Crystal record: Na4MnTe2Cl2 (I4/mmm)

Na4MnTe2Cl2 was derived from Na4MgTe2Cl2 (I4/mmm; itself a randomly generated crystal) by replacing Mg by Mn.

Structure relaxed by PBE in a DFT program. Relaxed separately: the machine-learned potential SevenNet-l3i5.

Computing times, on virtual CPUs of a shared Intel Xeon (Granite Rapids) server
Method | k-points | One run
PBE | 6×6×6 | 2 min on 1 CPU
SevenNet-l3i5 | n/a | under 1 s on 1 CPU
One run is the wall time to compute the 9-atom cell from scratch, at fixed geometry with those k-points, plus any analysis of its bands, orbitals and charges, which differs between methods.

A machine-learned potential finds that this structure, once disturbed, distorts and gains at least 55 meV per atom. The density of states is a broadened average over interpolated bands, and can be 20% or more from the value at the Fermi level itself. The orbitals' densities at the program's own Fermi level add up to more than the PBE density of states. Two such values in three are over 10% too low, and some by half. The formation energy's elemental references include antiferromagnetic fcc Mn. Bulk Na4MnTe2Cl2 was computed with parallel spins. At its relaxed geometry under PBE, the lower of two antiparallel starts ends about 25 meV per magnetic atom lower, so the moment, gap and stability given are not the ground state's.

{"space_group": "I4/mmm (No. 139)", "abc_angstrom": [5.738, 5.738, 14.695], "angles": [90, 90, 90], "sites": [["Na", "4e", 0, 0, 0.0944], ["Na", "4d", 0, 0.5, 0.25], ["Mn", "2b", 0, 0, 0.5], ["Cl", "4e", 0, 0, 0.2725], ["Te", "4c", 0, 0.5, 0]]}

Formation energy (eV/atom): PBE gives −0.996, SevenNet-l3i5 gives −1.053
Spin moment per atom (μB): PBE gives 0.55
Volume per atom (Å³): PBE gives 26.88, SevenNet-l3i5 gives 26.68
Bulk modulus (GPa): SevenNet-l3i5 gives 18
Density of states at E_F (states/eV per atom): PBE gives 0.14

It has no band gap in PBE, and the states at the Fermi level are mainly Mn d.

At 0 K, SevenNet-l3i5 finds it unstable, with imaginary vibration at the zone centre (down to 38i cm⁻¹).